Relaxed structures from a DFT study of the aqueous equilibrium [WOF4(OH)]⁻ ⇌ [WO2F4]²⁻ + H⁺

They can include metastable forms and fragments. Learned potentials proposed many of the starting structures.

A dissolved species (4 F, 2 O and 1 W atoms, charge -2, singlet), relaxed in B3LYP-D4 in a continuum of water:
7
pbc="F F F"
W -0.072 -0.172 -0.104
F -1.792 0.639 0.318
F 0.427 0.445 1.78
F 1.834 -0.541 -0.26
F 0.502 1.76 -0.446
O -0.487 -1.756 0.525
O -0.412 -0.375 -1.812

A dissolved species with 12 outer waters (4 F, 24 H, 14 O and 1 W atoms, charge -2, singlet), relaxed in B3LYP-D4 in a continuum of water:
43
pbc="F F F"
W 0.653 -0.72 -1.348
F -1.214 -0.897 -1.77
F -0.089 -0.516 0.578
F 2.315 -0.107 -0.539
F 0.212 1.298 -1.259
O 0.964 -2.418 -1.046
O 1.187 -0.534 -2.997
O -0.934 3.714 -3.819
H -1.468 3.3 -3.095
H -0.395 4.387 -3.377
O 2.982 1.284 1.73
H 2.942 0.798 0.883
H 3.914 1.522 1.851
O 0.933 2.988 0.783
H 0.732 2.454 -0.014
H 1.702 2.53 1.183
O -2.906 -2.237 1.19
H -3.728 -2.74 1.272
H -2.25 -2.888 0.837
O -1.05 -4.017 0.19
H -0.555 -4.412 0.946
H -0.377 -3.479 -0.274
O 1.491 -0.901 2.76
H 0.829 -0.768 2.048
H 2.115 -0.159 2.618
O 0.73 1.654 -4.799
H 0.158 2.341 -4.39
H 0.846 0.96 -4.121
O 2.365 -3.14 1.371
H 1.948 -2.942 0.508
H 2.151 -2.347 1.919
O 0.556 -4.999 2.247
H 1.261 -4.344 2.006
H 0.24 -4.716 3.118
O -2.234 2.258 -1.925
H -1.397 1.833 -1.642
H -2.667 2.528 -1.082
O -3.333 2.766 0.57
H -3.337 3.696 0.844
H -2.592 2.352 1.086
O -1.231 1.618 1.886
H -0.981 0.786 1.433
H -0.489 2.217 1.638

A dissolved species with 12 outer waters (4 F, 24 H, 14 O and 1 W atoms, charge -2, singlet), relaxed in B3LYP-D4 in a continuum of water:
43
pbc="F F F"
W 0.473 1.482 0.106
F -0.931 2.748 -0.267
F 0.484 2.377 1.979
F 2.084 0.655 0.761
F 1.668 3.06 -0.221
O -0.611 0.258 0.757
O 0.667 0.911 -1.549
O -2.695 0.277 2.515
H -1.99 0.199 1.828
H -3.494 -0.103 2.12
O -0.79 -1.443 -2.287
H -0.148 -2.116 -1.971
H -0.39 -0.599 -1.993
O 2.209 -1.657 3.084
H 1.542 -1.956 2.411
H 2.163 -2.318 3.791
O -1.295 -0.361 4.883
H -0.43 0.036 4.627
H -1.861 -0.211 4.097
O -1.966 2.948 3.121
H -2.385 2.079 2.953
H -1.075 2.838 2.733
O -2.787 2.006 -3.139
H -1.885 1.888 -3.523
H -3.387 1.923 -3.895
O 1.152 0.714 4.082
H 0.95 1.298 3.322
H 1.561 -0.094 3.691
O 2.733 -0.831 -2.281
H 3.516 -0.565 -1.775
H 2.054 -0.155 -2.066
O 1.349 -2.95 -1.27
H 1.969 -2.265 -1.626
H 1.684 -3.807 -1.574
O -0.209 1.634 -4.105
H 0.197 1.451 -3.231
H -0.276 0.743 -4.519
O 0.325 -2.34 1.24
H -0.081 -1.466 1.061
H 0.725 -2.603 0.38
O -0.521 -1.005 -4.968
H 0.307 -1.409 -5.268
H -0.606 -1.27 -4.016
